Relaxed surfaces of BiNiO3 (P-1)

Miller indices refer to the conventional cell with roughly a = 5.4 Å, b = 5.7 Å, c = 7.7 Å, alpha = 88.0°, beta = 89.8°, gamma = 88.5°. A slab's termination, or an adsorbate's site, needn't be the most stable one. Unless it was free, the lattice is the bulk crystal's, which may come from another functional.

A (120) slab (20 Bi, 20 Ni and 60 O atoms, net moment 2 μB), relaxed in r2SCAN+U with the first 38 atoms held:
100
Lattice="7.734 0 0 -0.2179 12.0495 0 0 0 27.0791" pbc="T T F"
O 0.373 3.876 11.248
Ni 0.099 5.901 11.223
Ni 3.966 5.901 11.223
O 7.559 7.926 11.198
O 0.69 10.636 11.6
Bi 5.592 11.829 11.552
O 3.341 3.964 11.668
O 3.561 10.635 11.738
O 1.979 6.214 11.89
Bi 1.873 8.465 12.236
O 2.152 1.49 12.306
Ni 0.206 2.261 12.492
Ni 4.073 2.261 12.492
O 5.993 3.033 12.679
Bi 6.055 8.107 12.749
O 5.948 10.358 13.094
O 4.367 5.937 13.246
O 4.805 0.558 13.316
Bi 2.336 4.743 13.432
O 7.238 5.936 13.384
O 0.038 0.647 13.736
O 0.369 8.646 13.786
Ni 0.095 10.671 13.761
Ni 3.962 10.671 13.761
O 0.904 3.357 14.138
Bi 5.805 4.549 14.09
O 3.337 8.735 14.206
O 3.774 3.356 14.276
O 1.975 10.984 14.428
Bi 2.086 1.186 14.773
O 2.148 6.26 14.843
Ni 0.202 7.031 15.03
Ni 4.069 7.031 15.03
O 5.989 7.803 15.217
Bi 6.269 0.828 15.287
O 6.162 3.079 15.632
O 4.363 10.707 15.784
O 4.801 5.328 15.854
O 1.996 4.407 7.525
O 5.84 5.508 7.631
Ni 3.978 4.746 7.716
Ni -0.013 4.865 7.744
Bi 5.946 10.783 7.882
O 5.819 0.776 8.245
O 4.185 8.492 8.191
Bi 2.032 7.386 8.314
O 7.134 8.334 8.439
O 0.098 11.208 8.619
O 7.592 3.154 8.673
Ni 3.978 1.217 8.843
Ni -0.011 1.121 8.886
O 4.013 3.232 8.875
Bi 5.554 7.14 9.025
O 3.557 6.006 9.171
O 3.151 11.345 9.182
O 0.75 5.791 9.336
O 1.926 1.539 9.367
Bi 1.889 3.716 9.594
O 1.948 8.786 9.825
Ni 0.04 9.547 9.931
Ni 3.823 9.564 9.939
O 5.743 10.316 10.036
Bi 6.015 3.367 10.25
O 5.907 5.576 10.567
O 4.399 1.222 10.788
O 4.588 7.857 10.844
O 7.273 1.147 10.898
Bi 2.111 12.012 10.878
Bi 2.324 9.502 15.928
O 7.254 10.597 15.854
O 0.562 1.348 16.273
Ni 4.211 3.342 16.336
Ni 0.352 3.385 16.26
O -0.02 5.412 16.269
O 0.993 7.979 16.643
O 3.756 8.126 16.684
Bi 5.797 9.295 16.69
O 3.473 1.34 16.759
O 2.271 3.852 16.839
Bi 1.94 5.88 17.291
O 2.072 10.961 17.412
Ni 0.097 11.704 17.455
Ni 4.009 11.707 17.524
O 6.145 0.447 17.629
Bi 6.196 5.389 17.894
O 6.252 7.811 18.134
O 7.487 3.472 18.186
O 4.728 3.174 18.31
O 4.629 10.054 18.308
O 3.57 6.195 18.484
Bi 2.642 2.156 18.632
Ni 3.806 8.141 18.616
Ni 0.338 8.21 18.604
O -0.078 10.015 18.734
O 0.537 6.331 18.779
O 0.9 0.648 19.073
Bi 6.346 1.934 19.097
O 3.74 0.34 19.196
O 2.052 8.639 19.238
Bi 1.736 10.82 19.684

A (11-2) slab (16 Bi, 16 Ni and 48 O atoms), relaxed in r2SCAN+U:
80
Lattice="7.7119 0 0 0.5911 11.2145 0 0 0 24.8382" pbc="T T F"
O 7.479 4.131 7.404
O 3.591 7.329 7.374
O 3.868 2.033 7.616
O 1.072 9.5 7.655
O 6.401 11.041 7.683
Bi 5.895 2.839 8.039
Bi 6.45 8.956 8.124
Bi 1.896 2.75 8.245
Ni 4.012 0.243 8.437
Ni 7.688 0.005 8.507
Ni 7.871 5.613 8.503
Ni 4.193 5.831 8.472
O 2.306 4.961 8.695
Bi 2.566 8.497 8.652
O 1.955 0.382 8.824
O 6.096 6.399 8.808
O 4.52 9.502 9.141
O 7.27 1.83 9.309
O 4.865 4.065 9.437
O 0.993 7.211 9.433
O 7.408 9.993 9.933
O 3.729 6.843 10.148
O 4.53 1.072 10.234
O 7.86 4.741 10.325
O 2.14 2.663 10.375
O 2.365 9.17 10.701
Bi 2.079 5.613 10.776
Bi 5.864 5.584 10.939
Bi 2.259 0.332 10.99
Ni 0.469 8.439 11.031
Ni 0.184 2.86 11.07
Ni 4.079 2.922 11.054
Ni 4.328 8.551 11.063
Bi 6.018 0.144 11.397
O 6.262 7.837 11.373
O 5.981 3.053 11.702
O 0.249 0.945 11.829
O 3.568 4.721 11.963
O 1.117 6.827 12.166
O 4.988 10.145 12.167
O 3.304 1.798 12.672
O 7.736 9.695 12.671
O 0.853 3.905 12.875
O 4.172 7.681 13.009
O 6.152 5.573 13.136
Bi 6.115 8.481 13.441
O 5.871 0.788 13.465
Ni 0.094 0.074 13.775
Ni 3.952 0.187 13.807
Ni 0.342 5.703 13.785
Ni 4.237 5.766 13.768
Bi 2.162 8.293 13.848
Bi 6.269 3.041 13.899
Bi 2.342 3.013 14.062
O 2.647 10.67 14.137
O 4.273 3.884 14.514
O 2.281 5.962 14.464
O 7.603 7.554 14.604
O 0.692 1.782 14.69
O 5.316 9.847 14.906
O 3.428 1.415 15.405
O 7.268 4.561 15.401
O 4.863 6.796 15.529
O 8.204 10.338 15.697
O 6.037 2.226 16.03
O 2.466 8.243 16.014
O 2.115 3.665 16.143
Bi 1.855 0.129 16.187
Ni 4.262 3.012 16.335
Ni 4.445 8.62 16.331
Ni 0.228 2.794 16.366
Ni 8.121 8.382 16.401
Bi 2.525 5.876 16.593
Bi 6.274 10.884 16.714
Bi 6.238 5.787 16.799
O 0.553 6.593 17.223
O 6.323 8.799 17.155
O 3.94 10.34 17.184
O 4.654 4.494 17.434
O 0.83 1.297 17.464

A (1-10) slab (12 Bi, 12 Ni and 36 O atoms, net moment 0.5 μB), relaxed in r2SCAN+U with the first 20 atoms held:
60
Lattice="7.734 0 0 -0.2056 7.9421 0 0 0 25.0167" pbc="T T F"
Bi 5.39 1.968 11.138
Bi 5.643 6.032 11.08
O 2.925 4.456 11.267
O -0.043 4.884 11.301
O 7.147 7.57 11.348
O 4.385 0.055 11.383
Bi 1.92 2.544 11.511
Bi 1.461 6.422 11.569
O 1.732 0.759 12.563
O 6.822 2.25 12.668
O 3.951 2.382 12.708
O 5.537 5.06 13.14
Ni 3.653 0.36 13.25
Ni 7.52 0.36 13.25
Ni 3.55 4.331 13.25
Ni 7.417 4.331 13.25
O 1.564 3.603 13.36
O 3.149 6.281 13.791
O 0.278 6.413 13.832
O 5.368 7.904 13.936
Bi 5.773 1.903 7.233
Bi 5.594 5.394 7.284
O 3.167 0.581 7.536
O 0.079 0.825 7.492
O 7 3.637 7.485
O 4.339 3.656 7.557
Bi 1.926 6.328 7.733
Bi 1.727 2.18 7.751
O 3.915 6.131 8.623
O 1.711 4.487 8.805
O 6.799 6.041 8.903
O 5.699 0.976 9.198
Ni 3.765 0.187 9.39
Ni 7.6 0.173 9.381
Ni 3.625 4.118 9.402
Ni 7.538 4.13 9.428
O 1.574 7.379 9.524
O 3.311 2.128 9.925
O 0.562 2.207 9.865
O 5.561 3.761 10.115
O 2.855 0.74 15.019
O 7.689 1.069 15.048
Bi 5.609 2.174 15.005
Bi 5.199 6.138 15.027
O 7.138 3.759 15.102
O 4.225 4.189 15.16
Bi 1.664 6.618 15.419
Bi 1.399 2.553 15.644
O 1.58 4.713 16.393
O 6.764 6.341 16.405
O 3.684 6.523 16.529
O 5.446 1.003 16.786
Ni 7.331 0.447 16.933
Ni 3.535 0.594 16.884
O 3.032 2.49 17.003
Ni 3.562 4.398 16.989
Ni 7.145 4.362 16.988
O 1.303 7.801 17.089
O 0.101 2.465 17.287
O 5.399 4.318 17.69

A (1-12) slab (16 Bi, 16 Ni and 48 O atoms), relaxed in r2SCAN+U with the first 30 atoms held:
80
Lattice="7.9447 0 0 0.5658 11.0578 0 0 0 25.1701" pbc="T T F"
Bi 2.327 2.766 10.962
O 1.876 0.648 11.094
Ni 3.89 0.02 11.239
Ni 7.862 0.02 11.239
Bi 6.216 3.064 11.17
Ni 4.173 5.549 11.239
Ni 8.145 5.549 11.239
Bi 2.129 8.033 11.308
O 6.469 10.449 11.384
Bi 6.018 8.331 11.516
O 2.107 5.609 12.108
O 7.797 7.43 12.108
O 4.132 9.258 12.075
O 4.718 3.985 12.437
O 7.185 1.535 12.556
O 4.949 6.808 12.614
O 7.417 4.358 12.733
O 4.338 0.912 13.062
O 2.083 2.734 13.062
O 0.624 10.143 13.095
Bi 6.117 0.012 13.654
O 6.232 8.951 13.786
Bi 2.061 0.309 13.862
Ni 3.99 2.794 13.931
Ni 7.962 2.794 13.931
Ni 4.273 8.323 13.931
Ni 8.245 8.323 13.931
Bi 5.918 5.279 14
O 2.314 7.694 14.076
Bi 1.862 5.576 14.208
O 7.638 9.768 7.548
O 4.771 1.194 7.589
O 0.948 4.712 7.695
O 4.42 6.278 7.746
O 2.288 7.965 7.9
O 6.192 3.538 8.396
Bi 6.419 5.622 8.357
Bi 2.431 5.921 8.476
Ni 4.261 2.736 8.629
Ni 0.258 3.034 8.586
Ni 4.28 8.176 8.618
Bi 6.368 10.897 8.627
Bi 1.708 0.005 8.719
Ni 8.341 8.348 8.68
O 2.087 2.186 8.778
O 4.326 10.145 9.265
O 7.449 0.998 9.406
O 6.269 8.312 9.4
O 3.41 4.344 9.75
O 0.915 6.707 9.773
O 1.184 9.592 10.03
O 3.643 7.091 10.112
O 4.231 1.865 10.446
O 0.545 3.696 10.417
O 6.177 5.503 10.456
O 5.958 2.839 14.714
O 7.904 6.477 14.724
O 3.644 4.646 14.753
O 0.547 1.251 15.058
O 3.571 9.808 15.14
O 3.274 1.636 15.397
O 0.779 3.998 15.42
O 5.865 0.03 15.77
O 4.685 7.344 15.764
O 8.374 9.255 15.905
O 2.103 6.157 16.392
Ni 7.874 5.606 16.542
Bi 2.482 8.338 16.451
Bi 6.332 8.503 16.543
Ni 4.359 11.053 16.49
Ni 7.855 0.167 16.552
Ni 3.932 5.308 16.584
Bi 1.759 2.421 16.694
Bi 5.716 2.72 16.813
O 5.942 4.805 16.774
O 1.902 0.378 17.27
O 7.714 2.065 17.424
O 3.242 3.63 17.475
O 7.363 7.149 17.581
O 5.062 9.632 17.622

A (10-1) slab (12 Bi, 12 Ni and 36 O atoms), relaxed in r2SCAN+U with the first 20 atoms held:
60
Lattice="5.6658 0 0 0.4471 9.4206 0 0 0 27.1566" pbc="T T F"
O 4.812 1.565 11.661
Bi 2.75 4.578 11.699
Bi 0.786 9.242 11.746
O 4.45 6.366 11.809
O 1.984 2.382 12.085
O 1.406 6.992 12.115
Ni 0.161 3.088 12.685
Ni 3.217 7.798 12.685
O 4.004 3.794 13.284
O 5.028 8.605 13.254
Bi 5.648 6.354 13.623
O 1.984 9.23 13.561
Bi 3.237 1.598 13.67
O 1.176 4.611 13.708
O 3.603 6.488 14.304
O 5.58 1.944 14.431
Ni 3.074 4.632 14.9
Ni 0.465 9.342 14.9
O 0.568 7.32 15.37
O 2.546 2.776 15.496
Bi 0.661 6.593 7.198
Bi 2.468 1.76 7.293
O 4.131 3.198 7.385
O 4.843 8.044 7.377
O 1.457 3.733 7.641
O 1.827 8.497 7.606
Ni 3.035 4.644 8.362
Ni 5.895 9.411 8.391
O 4.895 5.523 8.679
O 3.603 0.781 8.798
O 0.895 1.54 8.999
Bi 5.523 3.416 9.026
O 1.826 6.113 8.994
Bi 3.346 7.943 9.073
O 3.507 3.419 9.916
O 5.76 8.296 10.042
Ni 5.941 6.267 10.43
Ni 2.997 1.552 10.532
O 0.444 4.243 10.854
O 2.791 9.152 11.059
O 4.972 4.677 15.994
Bi 0.504 2.944 16.133
Bi 2.947 7.768 16.072
O 4.124 0.042 16.185
O 2.143 5.407 16.55
O 1.1 0.733 16.576
Ni 0.292 6.136 17.103
Ni 2.92 1.464 17.193
O 4.743 2.284 17.63
O 4.151 6.862 17.646
O 1.264 7.717 18.034
Bi 5.309 0.05 18.108
O 1.894 3.053 18.067
Bi 3.321 4.827 18.227
O 3.3 0.029 18.733
O 5.313 4.661 18.801
Ni 2.97 7.691 19.096
Ni 0.247 2.853 19.157
O 0.456 1.044 19.672
O 2.562 5.92 19.727

A (103) slab (20 Bi, 20 Ni and 60 O atoms, net moment 1.5 μB), relaxed in r2SCAN+U with the first 33 atoms held:
100
Lattice="5.6658 0 0 -0.1963 17.9646 0 0 0 25.4791" pbc="T T F"
O 1.948 8.92 10.68
Ni 0.125 8.214 11.278
Ni 2.86 17.196 11.278
O 3.968 7.507 11.877
Bi 3.362 2.609 11.971
O 3.406 10.936 12.045
Bi 5.452 11.63 12.024
O 4.671 16.503 11.981
O 0.04 1.802 12.188
O 4.937 4.597 12.267
O 4.254 13.418 12.332
Ni 3.039 5.776 12.44
Ni 0.108 14.758 12.44
O 1.627 16.098 12.548
O 1.14 6.955 12.614
O 0.372 9.749 12.692
O 2.671 0.616 12.835
Bi 2.715 8.943 12.91
O 1.21 13.014 12.9
Bi 0.429 17.886 12.856
O 2.109 4.045 13.003
Ni 0.286 3.338 13.602
Ni 3.021 12.32 13.602
O 4.129 2.631 14.201
Bi -0.053 6.755 14.348
O 4.832 11.627 14.304
Bi 3.327 15.698 14.294
O 3.567 6.061 14.369
O 0.004 14.891 14.512
O 4.902 17.686 14.59
O 4.415 8.543 14.656
Ni 3.2 0.9 14.764
Ni 0.269 9.883 14.764
Bi 5.379 3.387 7.394
Bi 3.226 12.359 7.372
O 5.345 11.468 7.531
O 3.313 2.463 7.634
O 4.706 8.021 7.571
O 3.809 17.008 7.619
O 4.283 5.264 7.727
O 4.308 14.309 7.716
Ni 0.071 6.509 7.981
O 1.448 7.728 8.021
Ni 2.805 15.455 7.981
O 1.368 16.62 7.98
O 0.721 1.385 8.243
O 1.125 4.891 8.332
Bi 0.314 9.614 8.271
O 2.266 10.389 8.261
O 1.818 13.827 8.341
Bi 2.674 0.595 8.369
Ni -0.048 13.114 8.934
Ni 2.968 4.136 8.956
Bi 5.339 16.452 9.449
Bi 3.199 7.517 9.519
O 3.783 12.326 9.516
O 4.825 3.38 9.605
O 5.503 6.666 9.946
O 3.218 15.753 9.898
O 4.029 0.529 10.028
O 4.777 9.485 9.985
Ni 0.212 1.661 10.146
Ni 2.839 10.642 10.131
O 1.739 3.029 10.291
O 0.959 11.835 10.293
O 0.267 14.595 10.36
Bi 0.515 4.789 10.544
O 2.555 5.526 10.51
O 1.053 17.885 10.511
Bi 2.504 13.79 10.592
O 1.331 2.024 14.86
O 1.788 11.191 14.872
O 0.538 4.802 14.961
Bi 0.593 13.031 15.127
O 2.669 13.652 15.1
Bi 2.845 4.152 15.156
O 1.336 8.136 15.312
O 2.092 17.151 15.392
Ni 3.21 7.351 16.004
Ni 0.242 16.333 15.994
Bi 0.129 1.718 16.52
O 5.015 6.612 16.539
Bi 3.464 10.627 16.497
O 4.101 15.656 16.528
O 3.722 1.149 16.743
O 0.048 10.117 16.938
O 5.116 12.846 16.9
Ni 0.405 4.915 16.957
Ni 3.232 13.894 16.998
O 4.654 3.534 17.081
O 1.945 6.142 17.142
O 1.543 15.127 17.219
O 2.881 8.806 17.422
O 0.466 17.901 17.377
O 1.4 3.077 17.59
Bi 0.844 7.953 17.594
Bi 2.627 16.886 17.554
Ni 3.153 2.699 17.722
O 2.475 12.156 17.735
Ni 0.691 11.675 17.788

A (101) slab (12 Bi, 12 Ni and 36 O atoms), relaxed in r2SCAN+U with the first 20 atoms held:
60
Lattice="5.6658 0 0 0.1254 9.4371 0 0 0 27.1442" pbc="T T F"
O 2.11 7.627 11.653
O 1.462 2.801 11.789
Ni 3.36 1.689 12.219
Ni 0.59 6.408 12.219
O 5.259 0.577 12.649
O 4.737 5.188 12.785
Bi 0.269 3.48 13.397
Bi 3.81 8.138 13.37
O 1.692 5.115 13.478
O 2.431 0.46 13.561
O 3.889 2.887 13.757
O 0.487 7.544 13.956
Ni 0.608 0.139 14.431
Ni 3.504 4.858 14.431
O 0.855 2.172 14.905
O 3.118 6.83 15.104
O 4.576 9.256 15.3
O 5.315 4.601 15.383
Bi 3.198 1.578 15.491
Bi 1.072 6.236 15.464
O 2.317 1 7.541
O 1.352 5.68 7.46
Ni 0.722 0.048 8.007
Ni 2.92 4.733 7.995
O 4.558 3.445 8.193
O 4.889 8.275 8.208
Bi 0.201 6.547 8.871
Bi 3.467 1.868 8.959
O 1.637 8.179 9.172
O 2.12 3.473 9.261
O 3.765 5.978 9.284
O 0.029 1.183 9.489
Ni 3.438 7.956 9.9
Ni 0.314 3.232 9.97
O 0.675 5.272 10.487
O 2.875 0.535 10.614
O 4.234 2.918 10.907
O 5.133 7.706 10.974
Bi 0.894 9.283 11.039
Bi 2.992 4.713 11.077
O 2.262 4.543 16.076
O 1.784 9.21 16.282
Ni 0.75 3.336 16.604
Ni 3.691 8.008 16.636
O 5.556 7.014 17.006
O 4.969 2.033 17.16
Bi 0.516 0.403 17.977
Bi 3.997 4.942 18.036
O 2.738 6.801 18.122
O 1.926 2.02 18.167
O 4.164 9.205 18.233
O 0.656 4.507 18.329
Ni 0.829 6.583 18.699
Ni 3.805 1.856 18.79
O 1.217 8.425 19.375
O 3.357 3.6 19.64
O 5.49 1.504 19.722
O 4.816 6.267 19.655
Bi 3.504 7.941 19.809
Bi 1.173 3.248 19.919

A (110) slab (12 Bi, 12 Ni and 36 O atoms), relaxed in r2SCAN+U with the first 20 atoms held:
60
Lattice="7.7119 0 0 0.2144 7.7311 0 0 0 25.3883" pbc="T T F"
O 4.471 6.044 11.197
O 6.16 0.416 11.286
O 1.098 2.122 11.499
O 6.297 3.381 11.712
Ni 0.377 0.195 11.929
Ni 4.233 0.195 11.929
Ni 0.484 4.061 11.929
Ni 4.34 4.061 11.929
O 2.383 4.74 12.147
O 7.582 5.999 12.36
O 2.52 7.706 12.573
O 4.209 2.077 12.662
Bi 6.114 2.381 13.634
Bi 2.195 2.026 13.729
O 7.615 0.907 13.844
O 4.983 4.444 13.851
O 7.741 3.775 13.974
O 5.109 7.313 13.981
Bi 2.817 6.193 14.096
Bi 6.61 5.838 14.192
O 0.397 5.873 7.531
O 2.161 3.505 7.921
O 2.222 0.643 7.995
O 4.578 1.949 7.989
Ni 0.283 4.124 8.124
Ni 4.104 3.943 8.163
Ni 0.597 7.664 8.199
Ni 3.968 0.143 8.296
O 3.689 6.011 8.473
O 6.058 7.567 8.611
O 7.757 1.879 8.708
O 6.05 4.044 8.729
Bi 2.069 2.164 9.568
Bi 5.874 1.956 9.677
O 0.839 4.4 10
O 3.665 3.663 10.091
Bi 6.407 6.005 10.105
O 1.088 7.218 10.115
O 3.726 0.854 10.154
Bi 2.547 5.68 10.217
O 0.779 6.156 15.127
O 2.469 0.487 15.21
O 5.192 2.256 15.583
O 2.605 3.358 15.735
Ni 4.369 0.211 15.882
Ni 0.526 0.34 15.856
Ni 0.695 4.085 15.88
Ni 4.47 4.174 15.965
O 6.474 4.888 16.22
O 3.85 6.075 16.309
O 0.277 2.221 16.488
O 6.531 7.727 16.607
Bi 6.091 1.979 17.537
O 4.033 0.947 17.685
Bi 2.455 2.433 17.716
O 1.184 7.357 17.75
O 1.19 4.712 17.795
Bi 7.176 6.098 17.941
O 4.047 3.91 17.953
Bi 2.946 5.986 18.174

A (112) slab with H added as an adsorbate (12 Bi, 1 H, 12 Ni and 36 O atoms, net moment 1 μB), relaxed in r2SCAN+U with the first 20 atoms held:
61
Lattice="7.7119 0 0 -0.1623 10.942 0 0 0 22.4676" pbc="T T F"
O 3.8 0.676 6.22
O 7.492 4.321 6.289
O 0.535 9.878 6.39
O 4.123 5.96 6.553
O 6.205 7.603 6.621
Bi 2.106 5.268 7.117
Ni 4.265 2.327 7.213
Ni 0.346 2.661 7.201
Bi 6.105 5.563 7.21
Bi 2.358 10.401 7.219
O 2.38 3.108 7.284
Ni 0.297 8.066 7.296
O 6.249 1.885 7.409
Ni 4.29 7.823 7.371
O 2.308 8.205 7.439
Bi 6.187 10.632 7.408
O 4.242 9.711 8.186
O 0.081 6.247 8.325
O 1.299 0.804 8.352
O 5.071 4.067 8.359
O 7.46 9.1 8.872
O 3.965 1.527 9.042
O 4.981 6.784 8.953
O 0.327 3.347 9.066
O 2.445 5.016 9.251
O 6.372 0.29 9.597
Bi 2.248 2.605 9.605
Bi 6.052 2.496 9.731
Ni 0.503 5.17 10.02
Ni 4.381 5.156 9.978
Ni 0.421 10.682 9.979
Ni 4.266 10.665 10.012
Bi 6.496 7.771 10.272
Bi 2.715 7.887 10.258
O 2.324 10.092 10.399
O 6.28 5.141 10.792
O 0.784 6.942 10.975
O 4.754 8.915 10.981
O 1.296 1.381 11.069
O 3.634 3.516 11.065
O 3.76 6.318 11.604
O 0.949 4.091 11.742
O 7.537 9.624 11.707
O 4.409 0.63 11.863
O 6.371 2.159 12.425
Bi 2.274 10.609 12.536
Ni 4.438 2.507 12.59
O 2.497 8.436 12.565
Ni 0.613 2.286 12.679
Bi 2.639 4.914 12.682
O 6.381 7.213 12.843
Ni 0.664 7.677 12.795
Ni 4.517 8.046 12.771
Bi 6.182 10.875 12.755
Bi 6.568 5.093 12.893
O 2.483 2.627 13.454
O 4.496 4.352 13.49
O 0.346 0.6 13.697
O 1.286 6.032 13.743
O 4.976 9.655 13.816
H 2.539 2.575 14.416

A (112) slab with H added as an adsorbate (12 Bi, 1 H, 12 Ni and 36 O atoms, net moment 1 μB), relaxed in r2SCAN+U with the first 20 atoms held:
61
Lattice="7.7119 0 0 -0.1623 10.942 0 0 0 22.4676" pbc="T T F"
O 3.8 0.676 6.22
O 7.492 4.321 6.289
O 0.535 9.878 6.39
O 4.123 5.96 6.553
O 6.205 7.603 6.621
Bi 2.106 5.268 7.117
Ni 4.265 2.327 7.213
Ni 0.346 2.661 7.201
Bi 6.105 5.563 7.21
Bi 2.358 10.401 7.219
O 2.38 3.108 7.284
Ni 0.297 8.066 7.296
O 6.249 1.885 7.409
Ni 4.29 7.823 7.371
O 2.308 8.205 7.439
Bi 6.187 10.632 7.408
O 4.242 9.711 8.186
O 0.081 6.247 8.325
O 1.299 0.804 8.352
O 5.071 4.067 8.359
O 7.461 9.105 8.866
O 3.966 1.536 9.039
O 4.968 6.783 8.952
O 0.323 3.35 9.061
O 2.439 5.012 9.251
O 6.374 0.292 9.581
Bi 2.244 2.605 9.604
Bi 6.046 2.5 9.716
Ni 0.494 5.174 10.023
Ni 4.376 5.16 9.981
Ni 0.419 10.68 9.987
Ni 4.269 10.663 10.002
Bi 2.702 7.893 10.246
Bi 6.489 7.788 10.274
O 2.318 10.097 10.412
O 6.271 5.131 10.799
O 0.773 6.943 10.982
O 4.722 8.908 10.972
O 1.297 1.382 11.065
O 3.626 3.52 11.064
O 3.743 6.33 11.599
O 0.941 4.091 11.748
O 7.479 9.595 11.674
O 4.455 0.655 11.819
O 6.379 2.171 12.564
Ni 4.461 2.528 12.583
O 2.477 8.445 12.581
Bi 2.333 10.613 12.551
Ni 0.634 2.275 12.689
Bi 2.628 4.924 12.679
O 6.362 7.223 12.847
Ni 0.644 7.694 12.795
Ni 4.498 8.047 12.767
Bi 6.184 10.879 12.757
Bi 6.569 5.104 12.899
O 2.504 2.612 13.447
O 4.485 4.372 13.488
O 0.417 0.527 13.647
O 1.265 6.037 13.741
O 4.918 9.689 13.795
H 2.562 2.547 14.408

A (112) slab with H added as an adsorbate (12 Bi, 1 H, 12 Ni and 36 O atoms, net moment 1 μB), relaxed in r2SCAN+U with the first 20 atoms held:
61
Lattice="7.7119 0 0 -0.1623 10.942 0 0 0 22.4676" pbc="T T F"
O 3.8 0.676 6.22
O 7.492 4.321 6.289
O 0.535 9.878 6.39
O 4.123 5.96 6.553
O 6.205 7.603 6.621
Bi 2.106 5.268 7.117
Ni 4.265 2.327 7.213
Ni 0.346 2.661 7.201
Bi 6.105 5.563 7.21
Bi 2.358 10.401 7.219
O 2.38 3.108 7.284
Ni 0.297 8.066 7.296
O 6.249 1.885 7.409
Ni 4.29 7.823 7.371
O 2.308 8.205 7.439
Bi 6.187 10.632 7.408
O 4.242 9.711 8.186
O 0.081 6.247 8.325
O 1.299 0.804 8.352
O 5.071 4.067 8.359
O 7.467 9.103 8.869
O 3.971 1.523 9.03
O 4.953 6.788 8.952
O 0.325 3.357 9.065
O 2.436 5.016 9.252
O 6.379 0.285 9.581
Bi 2.249 2.598 9.586
Bi 6.049 2.496 9.73
Ni 0.492 5.19 10.027
Ni 4.364 5.165 9.973
Ni 0.426 10.684 9.994
Ni 4.272 10.657 10.005
Bi 6.471 7.79 10.263
Bi 2.684 7.894 10.286
O 2.321 10.105 10.438
O 6.25 5.151 10.789
O 3.699 3.504 11.012
O 0.744 6.961 11.011
O 4.7 8.888 10.979
O 1.289 1.402 11.055
O 3.687 6.292 11.655
O 7.47 9.576 11.681
O 4.498 0.654 11.811
O 0.914 4.181 11.761
O 6.426 2.161 12.567
Ni 4.468 2.5 12.632
O 2.456 8.5 12.631
Bi 2.373 10.682 12.584
Ni 0.718 2.314 12.719
Bi 2.713 4.723 12.666
Ni 0.58 7.829 12.759
Ni 4.493 8.075 12.789
Bi 6.223 10.909 12.772
Bi 6.553 5.124 12.88
O 6.34 7.253 12.865
O 2.538 2.744 13.386
O 4.614 4.375 13.495
O 0.484 0.513 13.628
O 1.424 6.135 13.826
O 4.95 9.713 13.803
H 1.887 6.49 14.595

A (112) slab with H added as an adsorbate (12 Bi, 1 H, 12 Ni and 36 O atoms, net moment 1 μB), relaxed in r2SCAN+U with the first 20 atoms held:
61
Lattice="7.7119 0 0 -0.1623 10.942 0 0 0 22.4676" pbc="T T F"
O 3.8 0.676 6.22
O 7.492 4.321 6.289
O 0.535 9.878 6.39
O 4.123 5.96 6.553
O 6.205 7.603 6.621
Bi 2.106 5.268 7.117
Ni 4.265 2.327 7.213
Ni 0.346 2.661 7.201
Bi 6.105 5.563 7.21
Bi 2.358 10.401 7.219
O 2.38 3.108 7.284
Ni 0.297 8.066 7.296
O 6.249 1.885 7.409
Ni 4.29 7.823 7.371
O 2.308 8.205 7.439
Bi 6.187 10.632 7.408
O 4.242 9.711 8.186
O 0.081 6.247 8.325
O 1.299 0.804 8.352
O 5.071 4.067 8.359
O 7.474 9.096 8.878
O 3.974 1.517 9.03
O 4.951 6.793 8.955
O 0.324 3.359 9.066
O 2.439 5.022 9.25
O 6.382 0.28 9.58
Bi 2.25 2.596 9.582
Bi 6.049 2.49 9.728
Ni 0.498 5.191 10.026
Ni 4.368 5.167 9.971
Ni 0.429 10.68 9.994
Ni 4.274 10.658 10.005
Bi 6.473 7.787 10.273
Bi 2.689 7.893 10.267
O 2.324 10.101 10.442
O 6.257 5.181 10.788
O 3.703 3.509 11.015
O 0.749 6.97 11.011
O 4.697 8.885 10.977
O 1.286 1.405 11.051
O 3.683 6.298 11.653
O 7.469 9.574 11.678
O 4.518 0.658 11.807
O 0.916 4.18 11.762
O 6.433 2.168 12.607
Ni 4.472 2.501 12.636
Bi 2.377 10.686 12.588
Ni 0.73 2.314 12.72
Bi 2.719 4.722 12.66
O 2.455 8.512 12.667
O 6.346 7.262 12.846
Ni 0.59 7.83 12.759
Ni 4.487 8.081 12.788
Bi 6.23 10.913 12.772
Bi 6.561 5.129 12.878
O 2.547 2.744 13.384
O 4.619 4.384 13.49
O 0.504 0.502 13.618
O 1.448 6.146 13.83
O 4.963 9.712 13.802
H 1.976 6.573 14.518

A (112) slab with H added as an adsorbate (12 Bi, 1 H, 12 Ni and 36 O atoms, net moment 1 μB), relaxed in r2SCAN+U with the first 20 atoms held:
61
Lattice="7.7119 0 0 -0.1623 10.942 0 0 0 22.4676" pbc="T T F"
O 3.8 0.676 6.22
O 7.492 4.321 6.289
O 0.535 9.878 6.39
O 4.123 5.96 6.553
O 6.205 7.603 6.621
Bi 2.106 5.268 7.117
Ni 4.265 2.327 7.213
Ni 0.346 2.661 7.201
Bi 6.105 5.563 7.21
Bi 2.358 10.401 7.219
O 2.38 3.108 7.284
Ni 0.297 8.066 7.296
O 6.249 1.885 7.409
Ni 4.29 7.823 7.371
O 2.308 8.205 7.439
Bi 6.187 10.632 7.408
O 4.242 9.711 8.186
O 0.081 6.247 8.325
O 1.299 0.804 8.352
O 5.071 4.067 8.359
O 7.4 9.02 8.921
O 3.977 1.507 9.03
O 5.008 6.867 9.025
O 0.34 3.333 9.059
O 2.445 5.071 9.227
O 6.367 0.27 9.578
Bi 2.268 2.606 9.61
Bi 6.047 2.478 9.749
Ni 0.483 5.172 9.975
Ni 4.366 5.171 9.977
Ni 0.399 10.649 9.979
Ni 4.271 10.655 10.022
Bi 2.64 7.857 10.185
O 2.312 10.053 10.311
Bi 6.434 7.812 10.38
O 6.26 5.231 10.742
O 0.63 6.991 10.889
O 1.343 1.334 11.04
O 3.71 3.505 10.971
O 4.7 8.861 11.014
O 0.944 4.111 11.628
O 3.638 6.279 11.586
O 7.464 9.527 11.65
O 4.342 0.631 11.887
O 6.452 2.101 12.429
O 2.376 8.426 12.475
Bi 2.301 10.631 12.472
Ni 0.758 2.328 12.637
Ni 4.417 2.517 12.606
Bi 2.621 4.799 12.748
O 6.287 7.219 12.692
Ni 0.608 7.672 12.732
Ni 4.303 7.881 12.749
Bi 6.603 5.056 12.838
Bi 6.272 10.877 12.954
O 2.528 2.789 13.367
O 4.609 4.399 13.42
O 0.741 0.555 13.588
O 1.261 6.057 13.679
O 4.456 9.388 13.992
H 4.465 9.141 14.923
